Relaxed point defects in TlSbO3 (R3m)

Each is one defect in a periodic cell, named by the atoms that it adds and removes. Nearby atoms may have rearranged, and its site needn't be the most stable one. Unless it was free, the lattice is the bulk crystal's, which may come from another functional.

One interstitial Tl atom (O48Sb16Tl17, charge +1), loosely relaxed in r2SCAN:
81
Lattice="-7.456 -4.3047 6.1364 0 8.6095 6.1364 -7.456 4.3047 -6.1364" pbc="T T T"
O -5.234 3.164 -2.919
O -7.413 6.945 -2.851
O -9.724 2.867 -2.78
O -7.587 2.854 -1.478
O -8.956 5.192 -1.265
O -5.985 5.245 -1.319
Sb -5.813 3.366 -0.977
Sb -3.712 1.192 -0.935
Sb -9.374 3.248 -0.892
Sb -7.47 6.478 -0.897
O -5.651 1.454 -0.728
O -1.774 1.459 -0.729
O -3.726 3.203 -0.584
O -12.64 1.332 -0.478
O -9.765 1.338 -0.501
O -11.188 3.843 -0.475
O -8.928 7.732 -0.505
O -5.988 7.735 -0.516
O -7.342 10.047 -0.242
Tl -7.298 12.638 0.102
O -11.212 -0.378 1.004
O -13.533 3.481 1.009
O -8.854 3.514 1.009
O -6.007 3.592 0.975
O -1.456 3.598 0.973
O -7.433 5.979 1.049
O -9.775 10.032 0.967
O -5.117 9.988 1.039
O -3.737 -0.516 1.414
Sb -7.441 4.301 2.15
Tl -5.723 0.885 2.242
Tl -5.398 7.361 2.234
Tl -1.775 0.924 2.251
Tl -9.521 1.322 2.285
Tl -11.167 4.412 2.252
Tl -9.283 7.476 2.268
Tl -12.646 1.442 2.393
Tl -3.745 3.574 2.623
Tl -7.356 9.998 2.604
O -9.699 -1.171 3.227
O -7.47 2.666 3.302
O -5.974 4.97 3.276
O -1.484 4.955 3.279
O -11.193 9.022 3.297
O -3.739 9.446 3.304
O -5.178 -1.445 3.369
O -13.567 5.149 3.354
O -8.805 5.154 3.359
O -7.331 -1.403 4.617
O -5.762 7.19 4.742
O -8.944 0.955 4.819
O -11.187 4.684 4.85
O -3.729 5.152 4.784
O -1.685 7.187 4.752
O -5.952 0.895 4.885
O -12.638 7.268 4.871
O -9.76 7.268 4.867
Sb -5.548 -1.059 5.25
Sb -9.102 -0.927 5.159
Sb -7.447 2.177 5.245
Sb -5.797 5.303 5.235
Sb -1.664 5.299 5.234
Sb -11.2 8.631 5.231
Sb -13.005 5.334 5.281
Sb -9.373 5.34 5.285
Tl -3.726 7.306 5.542
O -8.926 3.44 5.633
O -5.992 3.435 5.644
Tl -11.179 2.068 5.815
Tl -3.737 2.116 5.876
O -7.577 5.759 5.886
Tl -7.598 8.345 6.155
O -5.141 5.737 7.098
O -7.479 1.666 7.187
O -9.808 5.693 7.177
Sb -11.196 6.639 8.216
Sb -7.473 -0.015 8.286
Tl -9.509 3.052 8.383
Tl -5.655 3.177 8.411
Sb -3.728 6.386 8.429
Tl -7.581 5.699 8.741

One interstitial Tl atom (O48Sb16Tl17, charge +2, atomic moments summing to 0.8 μB), loosely relaxed in r2SCAN:
81
Lattice="-7.456 -4.3047 6.1364 0 8.6095 6.1364 -7.456 4.3047 -6.1364" pbc="T T T"
Tl -7.365 4.653 -5.75
O -5.125 3.039 -2.86
O -9.647 3.159 -2.896
O -7.489 6.836 -2.897
O -7.448 2.712 -1.303
O -8.972 5.224 -1.259
O -6.06 5.165 -1.295
Sb -7.479 6.513 -0.962
Sb -9.323 3.29 -0.925
Sb -5.583 3.285 -0.901
O -6.136 7.946 -0.596
O -12.564 1.295 -0.475
O -3.698 3.737 -0.484
O -11.178 3.858 -0.484
O -8.882 7.861 -0.467
O -7.236 10.599 -0.493
O -2.188 1.246 -0.39
O -9.712 1.411 -0.446
O -5.121 1.444 -0.422
Tl -11.146 6.505 0.177
O -7.534 6.072 0.922
O -9.832 9.906 0.915
O -3.853 -0.647 0.968
O -8.916 3.485 1.011
O -6.06 3.536 1.021
O -5.031 10.065 0.975
O -11.025 -0.438 1.07
O -13.495 3.439 1.078
O -1.42 3.369 1.078
Sb -7.551 4.443 1.947
Tl -3.676 4.709 2
Tl -9.077 1.018 2.124
Tl -5.451 7.64 2.096
Tl -5.722 1.091 2.236
Tl -11.158 4.076 2.324
Tl -7.288 10.565 2.392
Tl -12.5 1.252 2.465
Tl -8.853 7.769 2.497
Tl -2.616 1.561 2.657
O -6.169 5.339 2.988
O -8.943 5.139 3.214
O -9.689 -1.315 3.329
O -13.482 5.232 3.266
O -3.614 9.267 3.33
O -5.067 -1.261 3.421
O -1.38 5.028 3.418
O -10.849 9.15 3.402
O -7.201 2.993 3.619
O -4.269 3.628 4.258
Sb -6.089 4.293 4.611
O -12.446 7.333 4.732
O -5.141 7.617 4.668
O -8.964 0.744 4.819
O -11.137 4.786 4.834
O -2.44 7.11 4.816
O -7.426 -1.802 4.909
O -6.126 0.751 4.911
O -9.643 7.255 4.92
Sb -9.29 5.327 5.232
Sb -12.929 5.477 5.186
Sb -3.707 8.786 5.244
Sb -9.29 -1.158 5.271
Sb -5.573 -1.103 5.308
Sb -1.443 5.464 5.301
Sb -11.064 8.632 5.274
Tl -11.236 2.18 5.432
Sb -7.597 1.921 5.474
O -7.361 5.597 5.466
Tl -7.327 8.542 5.535
O -8.967 3.369 5.607
Tl -4.337 5.891 5.678
O -6.229 3.148 6.161
O -9.657 5.627 7.18
O -7.732 1.511 7.344
O -5.067 5.49 7.653
Tl -7.352 6.694 8.189
Tl -9.526 3.231 8.305
Sb -11.082 6.521 8.289
Sb -7.44 -0.095 8.364
Sb -3.644 6.499 8.511
Tl -6.4 3.641 8.872

One interstitial Sb atom (O48Sb17Tl16, charge +3), loosely relaxed in r2SCAN:
81
Lattice="-7.456 -4.3047 6.1364 0 8.6095 6.1364 -7.456 4.3047 -6.1364" pbc="T T T"
Tl -6.546 4.843 -3.906
O -9.756 2.977 -2.768
O -5.142 3.04 -2.771
O -7.393 6.943 -2.771
O -7.419 2.653 -1.266
O -6.055 5.115 -1.321
O -8.868 5.163 -1.269
Sb -9.203 3.296 -0.916
Sb -5.565 3.246 -0.821
Sb -7.429 6.472 -0.82
O -5.145 1.349 -0.393
O -2.313 1.349 -0.394
O -3.728 3.87 -0.416
O -8.861 7.784 -0.39
O -5.97 7.752 -0.416
O -7.445 10.237 -0.399
O -12.476 1.407 -0.279
O -9.889 1.406 -0.276
O -11.184 3.651 -0.274
O -3.73 -0.522 1.084
O -11.184 -0.379 1.094
O -13.368 3.418 1.097
O -9.004 3.415 1.099
O -6.105 3.48 1.082
O -1.355 3.481 1.084
O -7.499 5.892 1.085
O -9.771 9.942 1.082
O -5.123 9.996 1.085
Sb -11.182 2.163 1.178
Tl -3.729 4.542 2.145
Tl -5.357 7.396 2.133
Tl -8.349 0.53 2.234
Sb -7.512 4.274 2.243
Tl -5.249 1.338 2.305
Tl -2.19 1.326 2.301
Tl -11.184 5.493 2.26
Tl -8.885 7.713 2.311
Tl -7.4 10.38 2.296
O -9.77 -1.264 3.364
O -5.16 -1.326 3.367
O -7.519 2.636 3.365
O -13.431 5.084 3.362
O -8.938 5.084 3.362
O -6.093 5.088 3.385
O -1.366 5.09 3.384
O -11.184 9.102 3.364
O -3.728 9.186 3.385
Tl -11.184 2.151 4.573
O -8.856 0.809 4.815
O -11.185 4.845 4.805
O -7.494 -1.653 4.871
O -6.045 0.859 4.866
O -3.729 4.801 4.864
O -12.634 7.25 4.864
O -9.735 7.249 4.863
O -5.164 7.284 4.863
O -2.293 7.285 4.863
Sb -5.71 -1.009 5.22
Sb -11.184 8.475 5.222
Sb -9.348 -1.059 5.316
Sb -7.484 2.167 5.316
Tl -3.727 2.258 5.267
Sb -13.049 5.349 5.315
Sb -9.321 5.349 5.315
Sb -5.597 5.376 5.292
Sb -1.861 5.377 5.292
Tl -7.359 8.558 5.266
Sb -3.729 8.613 5.294
O -8.942 3.447 5.72
O -6.052 3.478 5.747
O -7.469 5.932 5.739
O -7.417 1.589 7.222
O -5.145 5.637 7.219
O -9.792 5.691 7.22
Tl -9.562 3.09 8.268
Sb -3.73 6.451 8.343
Sb -7.402 -0.029 8.379
Tl -6.025 3.403 8.448
Tl -7.518 6.06 8.437
Sb -11.185 6.518 8.379
Tl -7.553 4.253 11.411

O in place of one Tl atom (O49Sb16Tl15, charge +1), loosely relaxed in r2SCAN:
80
Lattice="-7.456 -4.3047 6.1364 0 8.6095 6.1364 -7.456 4.3047 -6.1364" pbc="T T T"
O -9.675 3.035 -2.885
O -5.124 3.049 -2.917
O -7.362 6.825 -2.934
O -5.947 5.114 -1.407
O -7.393 2.671 -1.311
O -8.886 5.131 -1.281
Sb -9.256 3.2 -0.921
Sb -5.527 3.206 -0.924
Sb -7.407 6.423 -0.939
O -5.118 1.287 -0.571
O -3.65 3.724 -0.563
O -6.005 7.79 -0.576
O -12.536 1.317 -0.452
O -2.195 1.286 -0.496
O -11.106 3.772 -0.459
O -8.833 7.747 -0.53
O -7.377 10.282 -0.515
O -9.654 1.305 -0.426
Tl -7.551 12.801 0.096
O -3.779 -0.448 1.03
O -5.963 3.327 1.029
O -1.361 3.428 1.02
O -7.335 5.835 0.969
O -9.666 10.012 1.008
O -5.072 9.969 0.996
O -11.103 -0.41 1.078
O -13.348 3.396 1.06
O -8.874 3.393 1.07
Tl -6.328 0.47 1.358
Sb -7.378 4.223 2.137
Tl -3.697 4.537 2.081
Tl -5.473 7.462 2.146
Tl -12.983 1.086 2.213
Tl -9.296 1.061 2.167
Tl -11.109 4.274 2.226
Tl -9.042 7.573 2.341
Tl -2.717 1.429 2.623
Tl -7.344 10.173 2.552
O -11.12 2.102 2.769
O -9.662 -1.248 3.224
O -7.445 2.535 3.213
O -13.343 5.073 3.23
O -8.863 5.06 3.238
O -5.095 -1.322 3.255
O -6.019 5.058 3.311
O -1.29 5.062 3.308
O -11.096 9.127 3.285
O -3.63 9.182 3.293
O -8.784 0.783 4.718
O -11.104 4.806 4.741
O -5.024 7.244 4.748
O -5.863 0.826 4.813
O -3.647 4.726 4.843
O -9.704 7.274 4.814
O -7.366 -1.718 4.864
O -12.587 7.32 4.872
O -2.139 7.314 4.851
Sb -9.224 -1.113 5.221
Sb -5.504 -1.09 5.192
Sb -7.338 2.109 5.179
Sb -12.976 5.387 5.211
Sb -9.21 5.397 5.212
Sb -5.527 5.384 5.23
Sb -1.784 5.363 5.226
Sb -11.096 8.618 5.218
Sb -3.646 8.592 5.2
Tl -11.098 2.162 5.46
O -5.918 3.445 5.61
O -8.738 3.484 5.579
O -7.371 5.983 5.657
Tl -3.724 2.244 6.086
O -7.377 1.561 7.107
O -9.719 5.643 7.124
O -5.061 5.633 7.147
Tl -9.359 3.132 8.226
Sb -7.379 -0.064 8.261
Sb -11.117 6.478 8.262
Sb -3.653 6.471 8.274
Tl -5.864 3.348 8.532
Tl -7.454 6.017 8.466

O in place of one Tl atom (O49Sb16Tl15, charge +3), loosely relaxed in r2SCAN:
80
Lattice="-7.456 -4.3047 6.1364 0 8.6095 6.1364 -7.456 4.3047 -6.1364" pbc="T T T"
O -9.733 3.016 -2.861
O -5.137 3.067 -2.892
O -7.304 6.817 -2.918
O -5.919 5.092 -1.399
O -8.856 5.118 -1.323
O -7.433 2.585 -1.203
Sb -9.305 3.221 -0.909
Sb -5.554 3.177 -0.898
Sb -7.376 6.398 -0.921
O -9.72 1.305 -0.55
O -5.827 7.663 -0.566
O -5.136 1.292 -0.524
O -3.694 3.838 -0.533
O -8.787 7.734 -0.513
O -7.369 10.21 -0.533
O -12.61 1.279 -0.43
O -2.257 1.305 -0.425
O -11.158 3.789 -0.413
Tl -7.718 0.121 0.146
O -3.697 -0.508 1.048
O -5.948 3.446 1.049
O -1.375 3.437 1.047
O -7.355 5.857 0.989
O -9.725 9.911 0.995
O -5.037 9.9 0.991
O -11.247 -0.448 1.069
O -13.342 3.369 1.082
O -8.953 3.496 1.063
Tl -3.768 4.882 2.005
Sb -7.43 4.236 2.149
Tl -12.887 0.998 2.16
Tl -11.026 4.141 2.183
Tl -5.596 1.113 2.28
Tl -9.088 7.635 2.345
Tl -5.83 7.701 2.372
Tl -7.454 10.464 2.387
Tl -2.485 1.541 2.568
O -11.338 2.204 3.017
O -8.952 5.043 3.236
O -13.29 5.058 3.214
O -9.68 -1.37 3.292
O -5.125 -1.36 3.3
O -7.386 2.595 3.286
O -1.328 5.038 3.293
O -6.008 5.078 3.291
O -11.204 9.07 3.277
O -3.715 9.135 3.313
O -11.103 4.713 4.735
O -5.96 0.791 4.836
O -3.659 4.678 4.773
O -12.564 7.239 4.807
O -5.049 7.214 4.793
O -7.414 -1.718 4.863
O -8.928 0.838 4.897
O -9.673 7.298 4.911
O -2.139 7.305 4.884
Tl -11.039 2.064 5.141
Sb -9.276 -1.103 5.231
Sb -5.549 -1.123 5.233
Sb -7.417 2.106 5.23
Sb -12.964 5.329 5.217
Sb -5.534 5.337 5.229
Sb -1.793 5.33 5.213
Sb -9.264 5.367 5.227
Sb -11.165 8.593 5.233
Sb -3.687 8.582 5.249
O -8.931 3.402 5.583
O -7.412 5.916 5.589
O -5.987 3.436 5.678
Tl -3.764 2.272 6.142
Tl -0.194 8.538 6.215
O -7.322 1.581 7.161
O -9.7 5.648 7.155
O -5.103 5.574 7.158
Sb -7.369 -0.064 8.28
Tl -9.384 3.237 8.322
Sb -3.689 6.433 8.274
Sb -11.129 6.476 8.292
Tl -7.479 6.361 8.422
Tl -6.131 3.498 8.689

O in place of one Tl atom (O49Sb16Tl15, charge -1, atomic moments summing to 1.6 μB), relaxed in r2SCAN:
80
Lattice="-7.456 -4.3047 6.1364 0 8.6095 6.1364 -7.456 4.3047 -6.1364" pbc="T T T"
O -9.793 2.936 -2.808
O -5.109 2.933 -2.803
O -7.421 6.944 -2.807
O -8.926 5.113 -1.308
O -6.04 5.058 -1.323
O -7.455 2.555 -1.25
Sb -9.316 3.19 -0.881
Sb -5.593 3.158 -0.874
Sb -7.453 6.404 -0.878
O -12.567 1.322 -0.542
O -9.702 1.276 -0.519
O -2.329 1.32 -0.511
O -11.17 3.777 -0.461
O -3.733 3.774 -0.507
O -5.982 7.718 -0.489
O -7.439 10.178 -0.516
O -5.194 1.268 -0.419
O -8.876 7.738 -0.448
Tl -11.135 6.501 0.002
Tl -7.636 0.222 0.463
O -11.191 -0.496 1.049
O -13.451 3.42 1.046
O -7.455 5.864 1.029
O -9.771 9.913 1.025
O -5.108 9.924 1.024
O -3.732 -0.508 1.06
O -8.9 3.423 1.054
O -5.985 3.434 1.06
O -1.46 3.442 1.063
Tl -3.714 4.86 1.986
Tl -1.536 0.922 2.083
Tl -13.04 0.975 2.15
Tl -11.12 4.143 2.232
Sb -7.456 4.217 2.166
Tl -7.408 10.841 2.172
Tl -5.716 7.655 2.296
Tl -8.874 7.813 2.485
Tl -4.797 1.561 2.605
O -11.419 2.169 3.072
O -7.332 2.552 3.249
O -9.681 -1.37 3.277
O -5.174 -1.29 3.265
O -13.424 5.076 3.276
O -8.892 5.091 3.276
O -6.05 5.083 3.304
O -1.394 5.078 3.311
O -11.172 9.058 3.277
O -3.729 9.102 3.306
O -8.908 0.817 4.849
O -5.943 0.828 4.842
O -3.726 4.695 4.802
O -11.146 4.76 4.803
O -12.563 7.231 4.834
O -5.165 7.25 4.832
O -2.317 7.234 4.836
O -7.44 -1.637 4.871
O -9.689 7.282 4.868
Sb -9.323 -1.081 5.22
Sb -5.566 -1.082 5.225
Tl -11.142 2.113 5.241
Sb -7.442 2.104 5.187
Sb -13.018 5.327 5.236
Sb -5.591 5.348 5.23
Sb -1.872 5.325 5.237
Sb -9.277 5.371 5.228
Sb -11.145 8.584 5.25
Sb -3.754 8.58 5.257
O -8.871 3.447 5.583
O -6.025 3.444 5.65
O -7.438 5.954 5.659
O -7.427 1.568 7.132
O -9.752 5.628 7.146
O -5.126 5.602 7.151
Sb -7.439 -0.047 8.294
Tl -9.259 3.265 8.335
Sb -3.741 6.439 8.297
Sb -11.136 6.471 8.303
Tl -5.851 3.312 8.473
Tl -7.468 6.11 8.521
Tl -7.434 4.262 11.586

O in place of one Tl atom (O49Sb16Tl15, charge -3), relaxed in r2SCAN:
80
Lattice="-7.456 -4.3047 6.1364 0 8.6095 6.1364 -7.456 4.3047 -6.1364" pbc="T T T"
O -7.463 4.315 -4.344
O -9.782 2.951 -2.857
O -5.125 2.951 -2.859
O -7.455 6.999 -2.852
O -7.453 2.611 -1.302
O -8.907 5.141 -1.289
O -5.999 5.141 -1.29
Sb -9.314 3.222 -0.934
Sb -5.591 3.222 -0.935
Sb -7.453 6.453 -0.925
O -12.629 1.317 -0.554
O -2.276 1.315 -0.553
O -11.185 3.796 -0.55
O -3.72 3.795 -0.55
O -9.751 1.316 -0.535
O -5.155 1.316 -0.538
O -8.89 7.782 -0.543
O -6.016 7.782 -0.542
O -7.455 10.263 -0.543
Tl -7.457 0.026 -0.009
O -11.175 -0.535 0.981
O -3.727 -0.535 0.981
O -13.51 3.501 0.976
O -8.867 3.477 0.991
O -6.041 3.479 0.99
O -1.396 3.497 0.976
O -7.455 5.943 0.999
O -9.782 9.956 0.978
O -5.126 9.96 0.978
Sb -7.455 4.303 2.125
Tl -13.012 1.124 2.203
Tl -1.908 1.126 2.209
Tl -7.453 10.747 2.17
Tl -9.683 1.214 2.345
Tl -5.243 1.209 2.335
Tl -11.239 4.017 2.305
Tl -3.672 4.015 2.303
Tl -9.037 7.774 2.347
Tl -5.848 7.765 2.338
O -9.727 -1.328 3.24
O -5.177 -1.329 3.241
O -1.431 5.143 3.248
O -3.708 9.1 3.25
O -7.455 2.643 3.255
O -13.48 5.142 3.25
O -8.885 5.138 3.259
O -6.026 5.136 3.261
O -11.193 9.1 3.25
O -7.452 -1.588 4.744
O -12.557 7.248 4.746
O -2.353 7.246 4.745
O -8.928 0.843 4.843
O -5.975 0.846 4.841
O -11.185 4.748 4.845
O -3.724 4.746 4.845
O -9.71 7.31 4.846
O -5.199 7.31 4.846
Sb -9.31 -1.1 5.203
Sb -5.594 -1.097 5.204
Sb -7.453 2.146 5.193
Sb -13.06 5.392 5.207
Sb -9.318 5.381 5.196
Sb -5.591 5.381 5.197
Sb -1.85 5.391 5.206
Sb -11.204 8.613 5.209
Sb -3.703 8.612 5.209
O -8.885 3.475 5.59
O -6.021 3.475 5.591
O -7.454 5.96 5.608
Tl -11.204 2.148 6.052
Tl -3.693 2.15 6.055
O -7.456 1.639 7.123
O -9.765 5.63 7.122
O -5.144 5.634 7.123
Sb -7.455 0.006 8.255
Sb -11.172 6.455 8.257
Sb -3.733 6.455 8.256
Tl -5.802 3.345 8.481
Tl -9.08 3.356 8.495
Tl -7.448 6.125 8.527

O in place of one Tl atom (O49Sb16Tl15, charge +2, atomic moments summing to 0.9 μB), loosely relaxed in r2SCAN:
80
Lattice="-7.456 -4.3047 6.1364 0 8.6095 6.1364 -7.456 4.3047 -6.1364" pbc="T T T"
O -9.679 3.038 -2.883
O -5.121 3.082 -2.924
O -7.336 6.812 -2.939
O -5.909 5.137 -1.406
O -7.389 2.689 -1.314
O -8.876 5.132 -1.281
Sb -9.257 3.202 -0.923
Sb -5.526 3.215 -0.922
Sb -7.4 6.42 -0.937
O -5.108 1.303 -0.566
O -3.649 3.789 -0.584
O -5.947 7.758 -0.587
O -2.202 1.299 -0.491
O -11.108 3.77 -0.455
O -8.805 7.757 -0.528
O -7.371 10.274 -0.51
O -12.54 1.313 -0.438
O -9.65 1.303 -0.409
Tl -7.563 12.794 0.097
O -3.793 -0.441 1.03
O -5.959 3.331 1.032
O -1.364 3.431 1.023
O -7.335 5.83 0.968
O -9.666 10.018 1.006
O -5.07 9.978 1.002
O -11.095 -0.387 1.088
O -13.342 3.381 1.068
O -8.88 3.377 1.077
Tl -6.324 0.45 1.333
Sb -7.382 4.219 2.137
Tl -3.701 4.557 2.08
Tl -12.978 1.094 2.204
Tl -9.283 1.064 2.157
Tl -11.108 4.27 2.228
Tl -5.472 7.464 2.152
Tl -9.053 7.568 2.337
Tl -2.735 1.435 2.631
Tl -7.348 10.167 2.562
O -11.109 2.072 2.89
O -9.656 -1.217 3.216
O -7.471 2.52 3.207
O -8.874 5.046 3.24
O -13.333 5.054 3.237
O -5.104 -1.322 3.252
O -6.023 5.056 3.31
O -1.287 5.062 3.308
O -11.095 9.134 3.292
O -3.625 9.198 3.297
O -8.821 0.804 4.721
O -5.027 7.25 4.744
O -5.88 0.821 4.815
O -3.645 4.729 4.831
O -11.103 4.763 4.758
O -9.716 7.265 4.811
O -7.37 -1.712 4.865
O -12.583 7.316 4.877
O -2.121 7.329 4.85
Sb -9.224 -1.106 5.224
Sb -5.505 -1.092 5.19
Sb -7.344 2.106 5.181
Sb -12.971 5.385 5.219
Sb -9.213 5.394 5.217
Sb -5.527 5.385 5.229
Sb -1.783 5.367 5.227
Sb -11.095 8.62 5.219
Sb -3.645 8.595 5.199
Tl -11.093 2.163 5.32
O -8.798 3.45 5.565
O -5.941 3.45 5.605
O -7.377 5.963 5.665
Tl -3.723 2.246 6.063
O -7.383 1.561 7.11
O -9.718 5.648 7.127
O -5.064 5.635 7.146
Tl -9.389 3.117 8.217
Sb -7.378 -0.066 8.261
Sb -11.114 6.488 8.262
Sb -3.656 6.473 8.273
Tl -5.828 3.329 8.518
Tl -7.456 5.971 8.485

O in place of one Tl atom (O49Sb16Tl15, charge -2, atomic moments summing to 0.8 μB), loosely relaxed in r2SCAN:
80
Lattice="-7.456 -4.3047 6.1364 0 8.6095 6.1364 -7.456 4.3047 -6.1364" pbc="T T T"
O -9.794 2.935 -2.812
O -5.093 2.915 -2.793
O -7.455 6.966 -2.804
O -7.46 2.566 -1.257
O -8.941 5.124 -1.298
O -6.065 5.051 -1.291
Sb -9.319 3.199 -0.894
Sb -5.591 3.157 -0.878
Sb -7.461 6.414 -0.886
O -12.549 1.335 -0.569
O -9.702 1.288 -0.519
O -2.319 1.321 -0.528
O -3.729 3.72 -0.484
O -11.17 3.794 -0.483
O -6.044 7.762 -0.489
O -7.442 10.198 -0.514
O -5.21 1.26 -0.428
O -8.896 7.739 -0.443
Tl -11.112 6.472 0.029
Tl -7.701 0.326 0.613
O -11.139 -0.502 1.031
O -3.739 -0.513 1.049
O -8.9 3.409 1.047
O -1.425 3.438 1.042
O -13.437 3.457 1.031
O -7.479 5.873 1.029
O -9.77 9.919 1.028
O -5.107 9.937 1.021
O -6.018 3.406 1.056
Tl -3.696 4.668 2.026
Tl -13.111 0.95 2.133
Tl -1.547 0.944 2.079
Sb -7.467 4.225 2.163
Tl -5.602 7.579 2.227
Tl -7.384 10.848 2.178
Tl -11.119 4.051 2.268
Tl -8.789 7.861 2.507
Tl -4.809 1.54 2.59
O -11.439 2.15 3.139
O -7.359 2.557 3.239
O -9.667 -1.362 3.262
O -5.182 -1.302 3.255
O -13.422 5.094 3.269
O -8.903 5.111 3.261
O -6.072 5.078 3.311
O -1.371 5.089 3.316
O -11.148 9.055 3.268
O -3.714 9.116 3.299
O -8.881 0.809 4.827
O -5.944 0.833 4.828
O -3.728 4.707 4.846
O -11.147 4.8 4.797
O -12.57 7.249 4.837
O -5.15 7.246 4.816
O -2.319 7.24 4.834
O -9.689 7.291 4.841
O -7.433 -1.64 4.857
Sb -9.318 -1.076 5.203
Sb -5.565 -1.078 5.214
Sb -7.441 2.111 5.175
Sb -13.023 5.342 5.228
Sb -1.873 5.335 5.237
Sb -9.271 5.388 5.218
Sb -5.594 5.356 5.23
Sb -11.139 8.59 5.24
Sb -3.756 8.589 5.247
Tl -11.175 2.157 5.418
O -6.01 3.441 5.632
O -8.82 3.486 5.575
O -7.436 5.977 5.668
O -7.432 1.586 7.128
O -9.745 5.626 7.14
O -5.14 5.612 7.157
Sb -7.427 -0.037 8.288
Tl -9.358 3.193 8.262
Sb -3.741 6.44 8.292
Sb -11.127 6.479 8.297
Tl -5.824 3.288 8.448
Tl -7.475 6.021 8.532
Tl -7.425 4.265 11.591

O in place of one Sb atom (O49Sb15Tl16, charge +1), loosely relaxed in r2SCAN:
80
Lattice="-7.456 -4.3047 6.1364 0 8.6095 6.1364 -7.456 4.3047 -6.1364" pbc="T T T"
O -5.23 2.818 -2.923
O -9.82 2.883 -2.891
O -7.653 7.108 -2.714
O -7.481 2.503 -1.438
O -8.823 5.028 -1.363
O -6.109 5.085 -1.319
Sb -9.344 3.177 -0.962
Sb -5.628 3.187 -0.942
Sb -7.486 6.439 -0.812
O -5.209 1.265 -0.606
O -3.792 3.892 -0.607
O -9.815 1.313 -0.501
O -11.213 3.833 -0.538
O -6.074 7.807 -0.466
O -12.676 1.409 -0.419
O -2.446 1.508 -0.38
O -9.016 7.342 0.02
Tl -7.523 0.043 0.09
O -7.319 10.299 0.129
Tl -7.604 12.642 0.213
O -3.737 -0.58 0.974
O -11.222 -0.546 0.994
O -6.064 3.375 0.986
O -8.838 3.525 0.964
O -1.412 3.55 1.011
O -13.553 3.597 1.106
O -7.131 5.947 1.14
O -10.218 9.56 1.14
O -4.962 9.706 1.136
Tl -4.693 7.094 1.938
Tl -13.03 1.197 2.24
Tl -2.004 1.154 2.242
Tl -11.156 4.191 2.186
Sb -7.402 4.282 2.152
Tl -8.656 7.583 2.201
Tl -5.368 1.231 2.344
Tl -9.628 1.255 2.309
Tl -3.61 4.069 2.352
Tl -7.056 10.01 2.421
O -1.602 5.343 3.053
O -8.86 5.329 3.17
O -3.475 9.102 3.243
O -9.659 -1.292 3.261
O -5.376 -1.284 3.321
O -7.515 2.675 3.304
O -5.977 5.052 3.341
O -11.475 9.153 3.32
O -13.707 5.332 3.433
O -9.83 7.395 4.626
O -5.007 7.269 4.652
O -7.508 -1.664 4.824
O -11.252 4.985 4.815
O -8.899 0.897 4.895
O -6.098 0.893 4.927
O -12.81 7.381 4.93
O -1.975 7.681 4.922
Tl -11.237 2.235 4.99
Tl -3.568 2.178 5.018
Sb -9.356 -1.002 5.245
Sb -9.37 5.515 5.171
Sb -11.308 8.647 5.219
Sb -3.663 8.657 5.201
Sb -5.667 -1.01 5.304
Sb -7.508 2.266 5.287
O -3.826 4.752 5.279
Sb -5.729 5.504 5.264
Sb -13.132 5.442 5.353
O -7.531 6.222 5.447
O -8.951 3.615 5.571
O -6.136 3.611 5.723
O -2.831 5.571 5.884
O -9.571 5.809 7.131
O -7.436 1.852 7.249
O -5.51 5.845 7.257
Tl -4.91 2.882 8.012
Sb -7.543 0.112 8.349
Sb -11.064 6.444 8.27
Sb -3.937 6.506 8.367
Tl -7.434 5.777 8.811
Tl -8.639 3.128 9.054

O in place of one Sb atom (O49Sb15Tl16, charge +3), loosely relaxed in r2SCAN:
80
Lattice="-7.456 -4.3047 6.1364 0 8.6095 6.1364 -7.456 4.3047 -6.1364" pbc="T T T"
O -9.723 2.925 -2.876
O -5.196 2.933 -2.876
O -7.458 7.052 -2.747
O -7.46 2.71 -1.483
O -8.911 5.207 -1.11
O -6.012 5.209 -1.107
Sb -9.319 3.245 -0.958
Sb -5.602 3.245 -0.959
Sb -7.464 6.571 -0.782
O -12.622 1.317 -0.632
O -2.293 1.318 -0.631
O -9.732 1.355 -0.459
O -5.182 1.358 -0.459
O -8.984 7.808 -0.509
O -5.947 7.81 -0.494
O -7.459 10.266 -0.508
O -11.132 3.797 -0.37
O -3.786 3.796 -0.372
O -11.133 -0.451 1.049
O -3.782 -0.455 1.047
O -8.629 3.247 0.965
O -6.292 3.244 0.964
O -13.448 3.479 1.097
O -1.465 3.48 1.096
O -9.704 9.88 1.085
O -5.215 9.879 1.088
O -7.461 4.045 1.156
O -7.473 6.693 1.279
Tl -13.16 1.062 2.299
Tl -1.78 1.073 2.306
Tl -9.349 7.42 2.268
Tl -5.599 7.448 2.269
Tl -9.576 1.27 2.5
Tl -5.347 1.269 2.493
Tl -3.772 3.862 2.542
Tl -11.161 3.852 2.552
Tl -7.476 10.021 2.624
O -9.459 5.402 3.102
O -5.463 5.429 3.098
O -7.465 1.824 3.178
O -11.076 9.034 3.206
O -3.843 9.04 3.21
O -9.812 -1.216 3.292
O -5.106 -1.223 3.293
O -13.409 5.166 3.255
O -1.496 5.174 3.254
O -9.643 7.414 4.783
O -5.278 7.421 4.796
O -7.458 -1.511 4.865
O -11.223 4.713 4.927
O -3.698 4.721 4.923
O -12.56 7.285 4.884
O -2.357 7.288 4.879
O -9.105 0.878 4.996
O -5.814 0.877 4.994
Sb -9.361 5.423 5.113
Sb -5.558 5.43 5.109
Sb -7.459 2.09 5.159
Sb -13.053 5.39 5.244
Sb -1.865 5.391 5.239
Sb -11.136 8.646 5.24
Sb -3.78 8.648 5.24
Sb -9.37 -1.065 5.292
Sb -5.546 -1.066 5.291
O -8.891 3.482 5.328
O -6.022 3.483 5.306
O -7.46 5.964 5.322
Tl -7.455 8.541 6.148
Tl -11.025 2.136 6.168
Tl -3.907 2.152 6.164
O -7.452 1.659 7.11
O -9.763 5.687 7.076
O -5.159 5.679 7.076
Sb -11.189 6.467 8.249
Sb -3.733 6.464 8.246
Sb -7.458 0.032 8.308
Tl -9.066 3.421 8.518
Tl -5.865 3.425 8.533
Tl -7.461 6.326 8.507
Tl -7.462 4.245 12.077
